Relaxed point defects in Ta3Al2N (P4132)

Each is one defect in a periodic cell, named by the atoms that it adds and removes. Nearby atoms may have rearranged, and its site needn't be the most stable one. Unless it was free, the lattice is the bulk crystal's, which may come from another functional.

One interstitial Si atom (Al32N16SiTa48), relaxed in r2SCAN with the lattice free:
97
Lattice="7.0355 7.0477 -7.0178 -7.0549 7.0437 -7.0413 -7.0313 7.0571 7.0313" pbc="T T T"
Al 1.22 12.854 -11.823
Ta -1.518 13.758 -11.433
Al -0.523 11.101 -11.062
Ta -2.621 16.225 -10.291
Ta 2.066 10.914 -9.68
N -0.932 14.985 -9.663
Al -2.289 11.833 -9.302
Ta 0.291 13.214 -9.134
Ta -0.341 9.725 -8.483
Al 2.244 8.353 -8.3
Al -4.783 15.385 -8.314
Ta -2.108 14.462 -7.971
N 0.872 11.486 -7.922
Al -3.085 10.087 -7.51
Ta -4.415 12.707 -7.379
Ta -0.881 12.057 -6.739
Al -6.593 7.559 -6.578
Al 0.485 7.607 -6.544
Al -6.527 14.627 -6.531
Ta -5.716 10.27 -6.399
N -2.591 13.343 -6.256
N 4.395 6.202 -6.165
Ta 1.437 10.299 -6.174
Ta -5.602 17.329 -6.173
Ta -3.891 7.648 -5.79
Al -1.309 9.354 -5.757
Al -8.288 16.383 -5.778
Ta 3.199 7.969 -5.614
Ta -3.847 15.011 -5.593
Ta -3.104 11.786 -4.93
Al 1.257 5.823 -4.799
Al -5.75 12.856 -4.781
Si -4.205 9.704 -4.635
Ta -1.433 6.736 -4.412
N 2.635 9.714 -4.406
Ta -8.483 13.814 -4.43
Ta -1.401 13.874 -4.41
N -4.401 16.776 -4.41
Al -7.503 11.079 -4.065
Al -0.501 4.06 -4.044
Al -0.476 11.131 -4.03
Ta -6.334 8.48 -3.855
Ta 0.858 8.549 -3.877
Ta -6.168 15.583 -3.849
Ta -9.702 16.205 -3.226
Ta -2.633 16.228 -3.213
Al -4.032 6.581 -3.084
Ta -2.372 9.156 -3.138
Al 3.014 6.569 -3.03
N -4.472 8.998 -2.99
Al -4.017 13.663 -3.007
Ta 2.085 10.923 -2.66
N -7.937 15.034 -2.674
Ta 2.085 3.853 -2.618
N -0.796 7.91 -2.601
Ta -4.971 10.99 -2.516
Al -2.282 4.824 -2.296
Al -9.294 11.862 -2.325
Al -2.247 11.884 -2.247
Ta 0.342 6.203 -2.118
Ta 0.326 13.249 -2.1
Ta -6.728 13.306 -2.103
Ta -0.356 2.68 -1.501
Ta -7.409 9.737 -1.45
Ta -0.247 9.73 -1.399
Al -11.845 15.378 -1.316
Al -4.783 8.328 -1.229
N 0.825 4.513 -0.947
Ta -2.037 7.395 -0.852
N -6.194 11.543 -0.912
N 0.887 11.499 -0.882
Ta -9.118 14.446 -0.929
Ta -2.082 14.461 -0.894
Al -3.035 3.065 -0.537
Al -10.058 10.093 -0.545
Al -2.97 10.118 -0.475
Ta -4.392 5.656 -0.369
Ta -11.429 12.616 -0.409
Ta -4.4 12.729 -0.298
Ta -0.902 5.016 0.294
Ta -7.875 12.044 0.302
Ta -0.895 12.049 0.303
Al -6.543 7.59 0.471
Ta -5.56 10.269 0.783
N -9.583 13.154 0.789
N -2.652 6.2 0.87
Al -1.283 2.299 1.219
Al -8.292 9.367 1.23
Ta -3.828 7.975 1.42
Ta -3.202 4.436 2.037
Ta -10.253 11.488 2.047
Ta -3.197 11.481 2.064
Al -5.764 5.834 2.218
N -4.421 9.754 2.607
Ta -6.143 8.54 3.172
Al -4.008 6.579 3.977
N -7.908 7.969 4.373
